Relaxed point defects in BiSbO4 (Pnna)

Each is one defect in a periodic cell, named by the atoms that it adds and removes. Nearby atoms may have rearranged, and its site needn't be the most stable one. Unless it was free, the lattice is the bulk crystal's, which may come from another functional.

Bi in place of one Sb atom (Bi17O64Sb15, charge -2), loosely relaxed in r2SCAN:
96
Lattice="11.2003 0 0 5.6002 0 -9.7818 0 11.7939 0" pbc="T T T"
O 11.905 2.176 -9.756
O 7.653 9.6 -9.766
O 10.482 9.599 -9.762
O 13.52 4.735 -9.374
O 7.988 4.961 -9.429
O 6.054 7.062 -9.372
O 11.728 7.063 -9.381
Bi 7.544 2.946 -8.559
Sb 13.266 2.949 -8.561
Bi 9.798 5.846 -8.633
Bi 15.438 5.789 -8.614
Sb 6.276 8.845 -8.56
Sb 11.894 8.844 -8.559
Bi 9.801 0.051 -8.486
Bi 15.439 0.11 -8.507
O 7.993 0.932 -7.69
O 13.523 1.163 -7.746
O 6.055 10.629 -7.749
O 11.729 10.626 -7.738
O 11.91 3.721 -7.36
O 7.655 8.089 -7.357
O 10.487 8.087 -7.351
O 14.611 3.696 -7.276
O 5.982 4.079 -7.28
O 4.871 8.104 -7.331
O 13.275 8.12 -7.336
O 9.201 3.807 -7.22
O 5.177 1.271 -6.952
O 10.746 1.167 -6.877
O 8.916 10.577 -6.874
O 14.536 10.679 -6.878
Bi 7.013 11.72 -6.163
Bi 12.625 11.783 -6.166
Sb 4.865 3.037 -6.068
Sb 10.53 2.983 -6.095
Sb 9.092 8.789 -6.139
Sb 14.694 8.854 -6.129
Bi 6.912 5.874 -5.997
Bi 12.614 5.89 -6.041
O 8.913 6.999 -5.355
O 3.302 7.049 -5.325
O 10.811 4.734 -5.197
O 5.077 4.748 -5.073
O 6.412 2.299 -4.996
O 3.564 2.203 -4.863
O 9.19 2.214 -4.851
O 12.005 2.256 -4.932
O 4.864 9.547 -4.879
O 7.662 9.495 -4.898
O 10.456 9.507 -4.907
O 13.265 9.567 -4.915
O 7.934 4.753 -4.448
O 13.511 4.76 -4.427
O 11.72 7.04 -4.433
O 6.069 7.017 -4.339
Sb 2.13 2.95 -3.653
Sb 7.73 2.947 -3.687
Bi 9.804 5.918 -3.718
Sb 11.886 8.852 -3.687
Bi 9.722 11.728 -3.718
Bi 4.12 5.963 -3.62
Sb 6.286 8.839 -3.65
Bi 4.203 11.773 -3.621
O 11.672 10.673 -2.996
O 2.335 1.143 -2.893
O 7.912 1.136 -2.913
O 6.121 10.653 -2.906
O 3.594 3.683 -2.494
O 9.169 3.693 -2.482
O 10.466 8.143 -2.456
O 6.407 3.64 -2.403
O 7.664 8.123 -2.422
O 2.062 8.193 -2.44
O 4.858 8.184 -2.427
O 10.678 1.146 -2.263
O 12.017 3.595 -2.338
O 5.213 1.161 -2.142
O 8.903 10.64 -2.014
O 3.317 10.69 -1.982
Bi 1.317 0.025 -1.342
Bi 7.017 0.008 -1.298
Sb 10.464 2.859 -1.271
Sb 4.928 2.912 -1.245
Bi 7.021 5.908 -1.173
Bi 1.41 5.968 -1.175
Sb 9.094 8.835 -1.208
Sb 3.492 8.899 -1.198
O 5.142 4.727 -0.459
O 8.934 7.009 -0.463
O 3.316 7.109 -0.467
O 10.773 4.627 -0.388
O 0.376 1.819 -0.054
O 3.595 2.085 -0.128
O 9.004 2.202 -0.069
O 7.673 9.569 -0.003
O 10.468 9.585 -0.003

Bi in place of one Sb atom (Bi17O64Sb15, charge -1, atomic moments summing to 0.9 μB), relaxed in r2SCAN:
96
Lattice="11.2003 0 0 5.6002 0 -9.7818 0 11.7939 0" pbc="T T T"
O 11.925 2.193 -9.769
O 10.46 9.587 -9.759
O 16.052 9.582 -9.775
O 13.522 4.741 -9.366
O 7.961 4.911 -9.417
O 6.062 7.058 -9.365
O 11.71 7.056 -9.369
Bi 7.624 2.947 -8.562
Sb 13.291 2.948 -8.562
Bi 15.42 5.836 -8.626
Bi 9.803 5.885 -8.639
Sb 6.271 8.845 -8.559
Sb 11.887 8.845 -8.559
Bi 9.805 0.011 -8.48
Bi 15.421 0.062 -8.495
O 13.524 1.156 -7.756
O 6.064 10.634 -7.756
O 7.965 0.986 -7.701
O 11.712 10.634 -7.749
O 10.468 8.1 -7.351
O 11.931 3.702 -7.347
O 14.663 3.684 -7.299
O 6.112 3.922 -7.3
O 4.858 8.106 -7.336
O 7.647 8.103 -7.343
O 13.262 8.121 -7.331
O 9.199 3.789 -7.244
O 5.153 1.213 -6.925
O 10.739 1.163 -6.888
O 8.902 10.604 -6.877
O 14.517 10.666 -6.89
Bi 6.991 11.732 -6.151
Bi 12.618 11.79 -6.168
Sb 4.878 2.994 -6.078
Sb 10.542 2.971 -6.094
Sb 9.085 8.811 -6.128
Sb 14.687 8.851 -6.122
Bi 6.944 5.889 -6.02
Bi 12.614 5.891 -6.042
O 8.896 7.016 -5.348
O 3.291 7.052 -5.317
O 10.786 4.741 -5.236
O 5.077 4.755 -5.185
O 6.394 2.267 -4.964
O 3.558 2.202 -4.864
O 9.185 2.218 -4.862
O 11.99 2.24 -4.913
O 7.659 9.525 -4.893
O 10.454 9.53 -4.899
O 4.86 9.557 -4.882
O 13.26 9.575 -4.91
O 7.925 4.754 -4.456
O 13.513 4.758 -4.43
O 6.076 7.029 -4.387
O 11.703 7.045 -4.446
Sb 2.131 2.949 -3.653
Sb 7.732 2.948 -3.688
Bi 4.153 5.937 -3.66
Bi 9.8 5.914 -3.725
Sb 6.284 8.84 -3.654
Sb 11.884 8.85 -3.682
Bi 9.756 11.754 -3.678
Bi 4.201 11.778 -3.614
O 2.326 1.142 -2.885
O 7.915 1.138 -2.911
O 6.105 10.647 -2.892
O 11.679 10.661 -2.949
O 3.59 3.677 -2.484
O 9.164 3.694 -2.483
O 11.999 3.626 -2.369
O 6.395 3.657 -2.421
O 7.664 8.115 -2.432
O 10.465 8.133 -2.449
O 2.063 8.164 -2.448
O 4.859 8.16 -2.432
O 10.681 1.14 -2.152
O 5.19 1.155 -2.103
O 8.894 10.637 -2.021
O 3.301 10.675 -1.99
Bi 1.351 0.008 -1.32
Bi 7.018 0.007 -1.297
Sb 10.477 2.901 -1.26
Sb 4.942 2.925 -1.246
Bi 7.012 5.9 -1.17
Bi 1.387 5.958 -1.187
Sb 9.087 8.839 -1.214
Sb 3.485 8.878 -1.209
O 3.3 7.084 -0.463
O 5.135 4.732 -0.448
O 10.748 4.683 -0.414
O 8.912 7.023 -0.448
O 3.592 2.103 -0.106
O 0.503 1.974 -0.032
O 9.054 2.209 -0.05
O 2.041 9.586 -0.001
O 7.656 9.568 -0.012

Sb in place of one O atom (Bi16O63Sb17, charge +1), loosely relaxed in r2SCAN:
96
Lattice="11.2003 0 0 5.6002 0 -9.7818 0 11.7939 0" pbc="T T T"
O 9.256 2.223 -9.75
O 14.766 2.23 -9.701
O 10.408 9.554 -9.69
O 16.001 9.581 -9.708
O 7.926 4.692 -9.354
O 13.526 4.746 -9.406
O 11.713 7.037 -9.36
O 6.074 7.001 -9.314
Bi 10.38 0.279 -9.075
Sb 13.276 2.986 -8.585
Bi 9.833 5.83 -8.636
Bi 15.401 5.859 -8.626
Sb 6.267 8.805 -8.556
Sb 11.89 8.827 -8.563
Bi 15.352 0.119 -8.434
Sb 7.629 2.957 -8.449
O 11.873 10.675 -7.888
O 13.471 1.184 -7.753
O 6.256 10.695 -7.796
Sb 7.924 0.049 -7.599
O 11.841 3.746 -7.465
O 6.094 3.912 -7.449
O 13.345 8.174 -7.4
O 14.574 3.742 -7.265
O 7.678 8.11 -7.331
O 10.563 8.056 -7.251
O 4.91 8.169 -7.272
O 9.085 3.829 -7.22
O 10.584 1.197 -7.029
O 9.216 10.491 -6.992
O 5.135 1.263 -6.909
O 14.568 10.75 -6.774
Sb 10.524 3.002 -6.164
Bi 12.547 11.766 -6.195
Sb 4.836 3.072 -6.144
Bi 12.6 5.938 -6.077
Sb 9.103 8.795 -6.091
Sb 14.691 8.881 -6.099
Bi 6.988 5.914 -6.033
O 5.089 4.799 -5.262
O 10.777 4.773 -5.314
O 8.876 7.044 -5.273
O 3.272 7.081 -5.333
Bi 6.44 0.142 -5.218
O 6.453 2.398 -5.08
O 12.022 2.243 -5.038
O 7.619 9.637 -4.916
O 13.211 9.592 -4.939
O 3.609 2.234 -4.814
O 9.263 2.284 -4.833
O 4.817 9.547 -4.795
O 10.424 9.533 -4.795
O 13.514 4.774 -4.488
O 7.944 4.789 -4.436
O 6.066 7.038 -4.425
O 11.708 7.049 -4.447
Sb 7.772 2.989 -3.71
Sb 13.29 2.986 -3.701
Bi 9.852 5.899 -3.723
Bi 4.141 5.957 -3.704
Bi 9.896 11.741 -3.738
Sb 6.295 8.81 -3.639
Sb 11.913 8.829 -3.647
Bi 3.931 11.762 -3.487
O 7.768 1.008 -3.263
O 11.74 10.664 -2.922
O 2.191 1.2 -2.815
O 6.064 10.587 -2.823
O 6.337 3.634 -2.523
O 11.861 3.679 -2.53
O 2.152 8.126 -2.5
O 7.742 8.078 -2.508
O 9.066 3.631 -2.375
O 3.478 3.71 -2.441
O 4.907 8.11 -2.362
O 10.553 8.096 -2.373
O 5.094 1.141 -2.081
O 8.959 10.592 -2.134
O 10.575 1.1 -2.024
O 3.272 10.7 -1.777
Bi 7.177 11.709 -1.426
Sb 4.911 2.964 -1.308
Bi 1.262 0.009 -1.221
Sb 10.503 2.927 -1.243
Bi 7.013 5.924 -1.194
Sb 3.48 8.818 -1.17
Sb 9.115 8.815 -1.227
Bi 1.399 5.856 -1.128
O 10.701 4.733 -0.458
O 5.129 4.752 -0.508
O 3.271 7.018 -0.41
O 8.895 7.029 -0.445
O 0.722 2.19 -0.098
O 6.361 2.211 -0.064
O 7.596 9.565 -0.148
O 1.966 9.498 -0.049

Sb in place of one O atom (Bi16O63Sb17, charge +3), loosely relaxed in r2SCAN:
96
Lattice="11.2003 0 0 5.6002 0 -9.7818 0 11.7939 0" pbc="T T T"
O 6.046 2.019 -9.617
O 15.837 9.544 -9.606
O 11.682 2.202 -9.507
O 10.279 9.507 -9.534
O 7.847 4.714 -9.374
O 13.391 4.718 -9.391
O 11.634 6.998 -9.251
O 6.008 7.025 -9.218
Sb 7.622 2.766 -8.708
Bi 15.189 5.866 -8.667
Sb 6.238 8.901 -8.653
Sb 13.309 2.898 -8.631
Bi 9.687 5.893 -8.638
Bi 10.004 0.024 -8.48
Bi 15.481 0.073 -8.482
Sb 11.889 8.821 -8.533
O 8.021 0.928 -7.939
O 13.578 1.137 -7.788
O 6.153 10.684 -7.827
O 15.005 3.549 -7.68
O 11.83 10.622 -7.732
O 9.553 3.504 -7.547
O 13.432 8.127 -7.488
O 7.761 8.228 -7.51
O 12.336 3.611 -7.066
O 10.622 8.092 -7.134
O 5.047 8.22 -7.121
O 5.211 1.242 -6.862
O 9.042 10.651 -6.85
O 14.624 10.684 -6.838
O 10.807 1.087 -6.733
Bi 6.593 6.662 -6.34
Sb 7.876 3.956 -6.232
Bi 7.147 11.72 -6.235
Sb 4.67 2.929 -6.051
Sb 10.775 2.934 -6.1
Sb 9.135 8.853 -6.095
Sb 14.662 8.866 -6.078
Bi 12.746 11.756 -6.131
Bi 12.499 5.982 -6.035
O 4.933 4.785 -5.547
O 10.578 4.792 -5.396
O 3.241 7.037 -5.37
O 8.717 7.042 -5.433
O 8.938 2.562 -5.196
O 6.46 2.623 -5.079
O 7.468 9.5 -5.097
O 13.08 9.522 -5.057
O 3.309 2.155 -4.988
O 11.769 2.237 -4.584
O 4.671 9.524 -4.641
O 10.29 9.485 -4.633
O 13.402 4.737 -4.407
O 11.614 7.04 -4.403
O 5.99 7.087 -4.372
O 7.772 4.763 -4.224
Bi 4.092 5.868 -3.77
Bi 9.65 6.006 -3.75
Sb 2.1 2.939 -3.557
Sb 11.911 8.81 -3.611
Sb 6.275 8.865 -3.606
Bi 9.954 11.71 -3.621
Bi 4.265 11.75 -3.547
Sb 7.745 2.963 -3.443
O 7.921 1.099 -3.053
O 2.369 1.115 -2.878
O 11.785 10.644 -2.899
O 6.169 10.666 -2.859
O 3.755 3.603 -2.655
O 9.386 3.622 -2.612
O 2.257 8.101 -2.621
O 7.829 8.103 -2.65
O 5.05 8.101 -2.207
O 10.625 8.107 -2.237
O 6.502 3.593 -2.127
O 12.152 3.583 -2.108
O 10.745 1.094 -2
O 5.227 1.165 -2.008
O 8.958 10.637 -2.038
O 3.393 10.652 -1.938
Bi 7.13 0.003 -1.295
Bi 1.477 11.788 -1.263
Sb 4.881 2.911 -1.17
Sb 10.5 2.879 -1.199
Bi 6.825 5.957 -1.178
Sb 3.504 8.816 -1.208
Sb 9.06 8.816 -1.247
Bi 1.27 5.9 -1.106
O 8.801 6.991 -0.536
O 4.989 4.744 -0.446
O 10.64 4.674 -0.351
O 3.203 7.031 -0.446
O 3.305 2.139 -0.267
O 8.882 2.159 -0.277
O 1.87 9.515 -0.243
O 7.469 9.502 -0.214

Sb in place of one O atom (Bi16O63Sb17, charge +5), loosely relaxed in r2SCAN:
96
Lattice="11.2003 0 0 5.6002 0 -9.7818 0 11.7939 0" pbc="T T T"
O 11.784 2.266 -9.635
O 10.263 9.48 -9.534
O 15.866 9.5 -9.531
O 6.164 2.556 -9.272
O 11.637 7.012 -9.274
O 7.686 4.655 -9.185
O 13.343 4.819 -9.225
O 5.952 7.008 -9.21
Sb 8.143 2.782 -8.767
Bi 9.729 5.975 -8.657
Sb 13.296 2.958 -8.585
Sb 11.88 8.839 -8.563
Sb 5.679 4.367 -8.484
Sb 6.293 8.859 -8.525
Bi 10.051 11.707 -8.494
Bi 15.493 0.018 -8.443
Bi 14.822 6.559 -8.309
O 8.044 1.075 -7.929
O 13.579 1.149 -7.826
O 6.204 10.675 -7.775
O 11.841 10.618 -7.741
O 15.012 3.543 -7.551
O 9.41 3.592 -7.551
O 7.792 8.104 -7.465
O 13.487 8.17 -7.54
O 10.628 8.1 -7.16
O 4.977 8.148 -7.13
O 12.18 3.566 -7.042
O 5.253 1.255 -6.881
O 9.02 10.655 -6.9
O 10.816 1.102 -6.836
O 14.639 10.697 -6.778
Bi 7.176 0.01 -6.193
Bi 12.741 0.073 -6.136
Sb 10.561 2.88 -6.056
Sb 9.111 8.857 -6.112
Bi 12.414 5.807 -5.954
Bi 6.964 6.124 -6.004
Sb 3.503 8.886 -5.988
Sb 4.686 2.825 -5.869
O 5.011 4.68 -5.395
O 3.238 7.015 -5.4
O 8.857 7.044 -5.377
O 10.586 4.722 -5.313
O 8.927 2.198 -5.18
O 3.149 2.065 -5.074
O 7.495 9.534 -5.095
O 13.078 9.508 -5.063
O 6.173 2.227 -4.737
O 10.282 9.507 -4.654
O 11.686 2.178 -4.568
O 4.708 9.507 -4.59
O 7.833 4.756 -4.518
O 13.407 4.676 -4.409
O 6.035 7.044 -4.374
O 11.623 6.972 -4.303
Sb 7.742 2.935 -3.76
Bi 4.093 5.847 -3.767
Bi 9.628 5.888 -3.715
Sb 11.866 8.825 -3.673
Bi 9.973 0.037 -3.591
Sb 2.055 2.868 -3.56
Sb 6.339 8.847 -3.606
Bi 4.335 11.749 -3.562
O 8.051 1.167 -2.952
O 2.374 1.06 -2.874
O 11.802 10.618 -2.864
O 6.214 10.652 -2.852
O 3.81 3.52 -2.802
O 9.356 3.624 -2.764
O 7.902 8.115 -2.656
O 2.2 8.08 -2.593
O 6.606 3.672 -2.308
O 5.066 8.074 -2.221
O 10.712 8.097 -2.16
O 5.316 1.141 -2.053
O 12.145 3.598 -2.118
O 3.411 10.619 -1.956
O 9.027 10.677 -2.005
O 10.814 1.086 -1.848
Sb 5.042 2.942 -1.355
Bi 7.176 0.063 -1.301
Sb 10.453 2.906 -1.345
Bi 1.135 6.385 -1.344
Bi 1.548 11.676 -1.258
Bi 6.884 5.88 -1.157
Sb 3.54 8.804 -1.224
Sb 9.086 8.885 -1.239
O 3.473 2.105 -0.458
O 4.953 4.754 -0.538
O 3.148 6.995 -0.501
O 8.8 7.089 -0.492
O 10.486 4.7 -0.432
O 9.006 2.258 -0.183
O 1.879 9.433 -0.224
O 7.472 9.524 -0.208

Sb in place of one O atom (Bi16O63Sb17, charge -1), loosely relaxed in r2SCAN:
96
Lattice="11.2003 0 0 5.6002 0 -9.7818 0 11.7939 0" pbc="T T T"
O 9.414 2.275 -9.699
O 7.579 9.495 -9.692
O 10.415 9.524 -9.708
O 16.019 9.537 -9.733
O 14.935 2.292 -9.583
O 13.565 4.761 -9.374
O 6.089 6.966 -9.35
O 11.741 7.033 -9.371
O 7.954 4.716 -9.327
Bi 10.351 0.151 -9.048
Sb 13.309 2.972 -8.615
Bi 9.883 5.806 -8.638
Bi 15.465 5.789 -8.625
Sb 7.676 2.945 -8.474
Sb 6.208 8.729 -8.509
Sb 11.867 8.807 -8.531
Bi 15.365 0.018 -8.445
O 13.423 1.12 -7.865
Sb 7.68 11.729 -7.902
O 11.725 10.584 -7.73
O 11.781 3.714 -7.598
O 6 3.898 -7.574
O 6.029 10.423 -7.538
O 4.789 8.01 -7.307
O 7.597 8.012 -7.263
O 10.466 8.021 -7.307
O 13.246 8.126 -7.291
O 14.478 3.713 -7.175
O 9.066 3.848 -7.161
O 9.012 10.489 -7.051
O 10.664 1.186 -6.992
O 5.041 1.23 -6.888
O 14.493 10.68 -6.821
Bi 12.516 0.026 -6.192
Sb 10.546 3.001 -6.186
Sb 4.844 3.072 -6.177
Bi 12.67 5.917 -6.076
Sb 9.05 8.819 -6.115
Sb 14.664 8.85 -6.08
Bi 7.038 5.912 -6.028
O 10.818 4.796 -5.372
Bi 6.549 0.189 -5.338
O 5.087 4.83 -5.336
O 12.133 2.314 -5.15
O 6.542 2.455 -5.224
O 3.264 7.081 -5.244
O 8.886 7.068 -5.24
O 10.425 9.552 -4.875
O 13.239 9.59 -4.863
O 3.702 2.293 -4.752
O 9.352 2.334 -4.763
O 4.813 9.526 -4.816
O 7.618 9.622 -4.841
O 11.72 7.061 -4.479
O 7.987 4.806 -4.414
O 13.544 4.796 -4.445
O 6.093 7.045 -4.42
Sb 7.762 2.994 -3.734
Sb 13.311 2.988 -3.713
Bi 4.217 5.916 -3.686
Bi 9.913 5.885 -3.738
Sb 11.868 8.84 -3.655
Bi 9.787 11.692 -3.712
Sb 6.256 8.829 -3.607
Bi 4.033 11.711 -3.558
O 7.722 1.05 -3.264
O 2.187 1.178 -2.921
O 11.651 10.647 -2.914
O 5.999 10.586 -2.757
O 6.208 3.687 -2.712
O 11.76 3.681 -2.684
O 10.44 8.096 -2.454
O 3.397 3.706 -2.358
O 2.022 8.136 -2.393
O 4.806 8.106 -2.405
O 7.628 8.087 -2.394
O 8.954 3.607 -2.287
O 5.102 1.168 -2.129
O 8.886 10.576 -2.101
O 10.523 1.102 -2.031
O 3.247 10.683 -1.805
Bi 7.044 0.041 -1.314
Bi 1.257 0.088 -1.283
Sb 10.507 2.942 -1.286
Sb 4.945 2.986 -1.338
Bi 1.465 5.83 -1.151
Bi 7.083 5.919 -1.194
Sb 9.069 8.829 -1.205
Sb 3.43 8.83 -1.146
O 5.153 4.801 -0.576
O 10.714 4.767 -0.555
O 3.276 7.026 -0.383
O 8.913 7.044 -0.403
O 0.881 2.292 -0.316
O 6.585 2.352 -0.316
O 7.624 9.585 -0.01

Sb in place of one O atom (Bi16O63Sb17, charge -3), loosely relaxed in r2SCAN:
96
Lattice="11.2003 0 0 5.6002 0 -9.7818 0 11.7939 0" pbc="T T T"
O 9.365 2.271 -9.687
O 10.362 9.505 -9.665
O 15.962 9.496 -9.696
O 14.907 2.319 -9.602
O 13.526 4.766 -9.369
O 6.06 6.959 -9.396
O 11.71 7.026 -9.369
O 7.94 4.742 -9.309
Bi 10.148 0.115 -8.862
Sb 13.305 2.973 -8.58
Bi 9.833 5.847 -8.625
Bi 15.419 5.827 -8.642
Sb 6.241 8.706 -8.552
Bi 15.449 0.059 -8.494
Sb 7.65 2.953 -8.487
Sb 11.875 8.805 -8.545
Sb 7.385 0.069 -7.9
O 13.396 1.13 -7.867
O 11.741 10.562 -7.7
O 11.779 3.712 -7.552
O 6.04 3.921 -7.515
O 6.031 10.298 -7.509
O 7.701 7.924 -7.42
O 13.33 8.087 -7.406
O 4.869 7.942 -7.267
O 10.554 7.997 -7.265
O 14.501 3.744 -7.173
O 9.066 3.834 -7.164
O 8.949 10.443 -7.169
O 10.624 1.16 -6.9
O 4.929 1.286 -6.91
O 14.531 10.653 -6.862
Sb 4.872 3.043 -6.152
Sb 10.528 3 -6.154
Sb 9.06 8.807 -6.182
Bi 12.588 11.791 -6.18
Bi 12.635 5.913 -6.088
Sb 14.683 8.829 -6.127
Bi 6.996 5.909 -6.044
O 10.791 4.799 -5.353
O 5.085 4.806 -5.301
O 8.885 7.049 -5.307
O 3.25 7.055 -5.291
Bi 6.991 0.059 -5.122
O 12.129 2.332 -5.145
O 6.561 2.43 -5.124
O 7.496 9.46 -4.997
O 13.16 9.543 -5.003
O 10.348 9.549 -4.845
O 3.712 2.323 -4.725
O 9.336 2.385 -4.698
O 4.712 9.463 -4.725
O 13.524 4.798 -4.455
O 11.697 7.064 -4.497
O 7.95 4.844 -4.406
O 6.058 7.011 -4.414
Bi 9.786 0.022 -3.811
Sb 13.306 2.991 -3.704
Sb 7.738 3.058 -3.653
Bi 4.176 5.915 -3.692
Bi 9.871 5.92 -3.739
Sb 11.871 8.845 -3.678
Bi 4.201 11.754 -3.704
Sb 6.244 8.791 -3.616
O 2.227 1.192 -2.978
O 11.704 10.587 -2.88
O 7.862 1.287 -2.841
O 6.072 10.556 -2.763
O 11.76 3.718 -2.691
O 6.19 3.764 -2.634
O 2.112 8.091 -2.52
O 7.7 8.069 -2.491
O 10.488 8.083 -2.429
O 3.391 3.724 -2.34
O 8.993 3.774 -2.289
O 4.899 8.058 -2.329
O 5.122 1.175 -2.118
O 8.893 10.623 -2.107
O 10.566 1.137 -1.977
O 3.338 10.656 -1.922
Bi 1.335 0.08 -1.345
Sb 4.928 2.975 -1.299
Sb 10.503 2.965 -1.287
Bi 7.029 0.026 -1.245
Bi 1.455 5.809 -1.168
Bi 7.035 5.916 -1.19
Sb 3.439 8.838 -1.201
Sb 9.074 8.852 -1.248
O 5.125 4.786 -0.513
O 10.72 4.779 -0.527
O 3.264 7.028 -0.418
O 8.885 7.048 -0.443
O 6.539 2.339 -0.25
O 0.908 2.393 -0.333
O 1.912 9.474 -0.067
O 7.565 9.545 -0.088

Sb in place of one O atom (Bi16O63Sb17, charge +2, atomic moments summing to 0.8 μB), loosely relaxed in r2SCAN:
96
Lattice="11.2003 0 0 5.6002 0 -9.7818 0 11.7939 0" pbc="T T T"
O 11.908 2.17 -9.78
O 9.193 2.249 -9.718
O 14.756 2.224 -9.707
O 10.443 9.582 -9.732
O 16.017 9.592 -9.73
O 13.518 4.738 -9.395
O 7.932 4.766 -9.391
O 11.708 7.041 -9.377
O 6.066 7.023 -9.334
Bi 10.395 0.251 -8.991
Sb 7.654 3.04 -8.562
Sb 13.28 2.976 -8.57
Bi 9.849 5.887 -8.644
Bi 15.395 5.869 -8.628
Sb 6.275 8.818 -8.562
Sb 11.898 8.833 -8.579
Bi 15.345 0.107 -8.436
O 11.895 10.691 -7.895
O 6.235 10.698 -7.785
O 13.474 1.181 -7.733
Sb 7.864 0.076 -7.524
O 6.163 3.834 -7.454
O 11.838 3.723 -7.447
O 13.334 8.177 -7.399
O 14.606 3.723 -7.27
O 7.671 8.115 -7.334
O 10.543 8.079 -7.291
O 4.904 8.172 -7.294
O 9.033 3.719 -7.235
O 9.2 10.506 -7.125
O 10.574 1.17 -6.977
O 5.163 1.238 -6.911
O 14.57 10.744 -6.774
Bi 12.573 11.755 -6.163
Sb 4.86 3.043 -6.138
Sb 10.523 2.984 -6.145
Bi 12.606 5.928 -6.086
Sb 9.1 8.835 -6.126
Sb 3.498 8.874 -6.103
Bi 7.005 5.916 -6.046
O 10.737 4.78 -5.354
O 5.098 4.793 -5.301
O 3.273 7.075 -5.34
O 8.874 7.078 -5.29
Bi 6.428 0.107 -5.129
O 12.019 2.236 -5.019
O 6.442 2.38 -5.047
O 13.228 9.596 -4.937
O 7.624 9.661 -4.928
O 3.608 2.223 -4.81
O 9.267 2.286 -4.802
O 4.835 9.553 -4.808
O 10.433 9.57 -4.844
O 13.505 4.767 -4.482
O 6.072 7.039 -4.451
O 11.699 7.055 -4.475
O 7.933 4.794 -4.429
Sb 7.763 2.992 -3.701
Sb 13.292 2.98 -3.688
Bi 4.156 5.945 -3.723
Bi 9.836 5.911 -3.741
Sb 11.908 8.832 -3.674
Bi 9.911 11.775 -3.728
Sb 6.297 8.8 -3.645
Bi 3.918 0 -3.473
O 7.766 1 -3.239
O 11.741 10.661 -2.929
O 2.182 1.193 -2.799
O 6.077 10.583 -2.826
O 6.344 3.609 -2.48
O 11.864 3.67 -2.511
O 2.141 8.133 -2.503
O 7.747 8.076 -2.519
O 9.063 3.638 -2.368
O 3.486 3.699 -2.434
O 4.904 8.104 -2.379
O 10.552 8.1 -2.396
O 8.962 10.596 -2.138
O 5.059 1.119 -2.001
O 10.581 1.105 -1.984
O 3.254 10.696 -1.798
Bi 7.182 11.685 -1.405
Sb 4.9 2.961 -1.278
Sb 10.501 2.937 -1.229
Bi 1.379 5.918 -1.171
Bi 7.017 5.899 -1.206
Sb 3.491 8.826 -1.185
Sb 9.12 8.812 -1.238
Bi 1.264 11.746 -1.21
O 5.133 4.747 -0.486
O 8.896 7.026 -0.451
O 10.721 4.73 -0.44
O 3.274 7.037 -0.415
O 7.611 9.561 -0.15
O 0.742 2.186 -0.056
O 1.979 9.513 -0.052

Sb in place of one O atom (Bi16O63Sb17, charge +4, atomic moments summing to 0.7 μB), loosely relaxed in r2SCAN:
96
Lattice="11.2003 0 0 5.6002 0 -9.7818 0 11.7939 0" pbc="T T T"
O 11.753 2.267 -9.592
O 10.274 9.481 -9.544
O 15.873 9.512 -9.541
O 6.034 2.513 -9.44
O 7.672 4.733 -9.329
O 11.638 7.015 -9.292
O 13.337 4.813 -9.211
O 5.945 7.021 -9.225
Bi 9.727 5.972 -8.661
Sb 8.09 2.799 -8.589
Sb 13.294 2.948 -8.582
Sb 11.894 8.833 -8.57
Sb 5.722 4.282 -8.485
Sb 6.3 8.855 -8.536
Bi 10.055 11.722 -8.512
Bi 15.503 0.015 -8.443
Bi 14.886 6.529 -8.341
O 8.049 0.961 -7.958
O 13.584 1.135 -7.825
O 11.846 10.609 -7.739
O 6.188 10.652 -7.75
O 15.025 3.515 -7.56
O 9.572 3.616 -7.603
O 13.502 8.154 -7.553
O 7.796 8.094 -7.465
O 10.646 8.09 -7.161
O 4.983 8.142 -7.137
O 12.247 3.544 -6.994
O 5.266 1.242 -6.879
O 9.039 10.631 -6.904
O 10.807 1.095 -6.821
O 14.635 10.689 -6.793
Bi 7.197 11.77 -6.19
Bi 12.737 0.052 -6.141
Sb 9.128 8.841 -6.115
Sb 10.589 2.889 -6.048
Bi 12.426 5.826 -5.965
Bi 6.969 6.112 -6.004
Sb 3.501 8.878 -6.003
Sb 4.698 2.818 -5.875
O 5.016 4.675 -5.394
O 3.244 7.01 -5.401
O 8.868 7.03 -5.376
O 10.618 4.72 -5.283
O 8.912 2.254 -5.205
O 7.506 9.522 -5.097
O 13.078 9.494 -5.067
O 3.171 2.068 -5.049
O 6.158 2.221 -4.714
O 10.295 9.496 -4.657
O 11.697 2.16 -4.57
O 4.712 9.522 -4.613
O 7.815 4.778 -4.48
O 13.432 4.682 -4.429
O 6.029 7.055 -4.395
O 11.631 6.973 -4.312
Bi 4.1 5.85 -3.768
Sb 7.725 2.947 -3.746
Bi 9.656 5.895 -3.696
Bi 9.97 0.024 -3.611
Sb 2.048 2.888 -3.561
Sb 11.875 8.815 -3.65
Sb 6.331 8.857 -3.614
Bi 4.327 11.767 -3.546
O 8.032 1.161 -2.984
O 11.81 10.632 -2.878
O 6.213 10.669 -2.861
O 2.376 1.094 -2.842
O 3.771 3.544 -2.747
O 9.325 3.634 -2.743
O 7.883 8.125 -2.655
O 2.213 8.087 -2.594
O 6.566 3.642 -2.282
O 12.084 3.655 -2.19
O 5.057 8.096 -2.237
O 10.681 8.109 -2.183
O 5.265 1.139 -1.995
O 9.024 10.688 -2.012
O 10.794 1.099 -1.903
O 3.398 10.644 -1.944
Bi 7.181 0.085 -1.305
Sb 4.986 2.944 -1.293
Sb 10.441 2.908 -1.328
Bi 1.208 6.234 -1.265
Bi 1.521 11.71 -1.252
Bi 6.896 5.858 -1.154
Sb 3.529 8.82 -1.232
Sb 9.089 8.889 -1.25
O 4.962 4.782 -0.536
O 3.173 7.018 -0.5
O 8.793 7.099 -0.495
O 10.481 4.729 -0.427
O 3.43 2.17 -0.332
O 8.927 2.256 -0.232
O 1.892 9.464 -0.206
O 7.484 9.542 -0.21
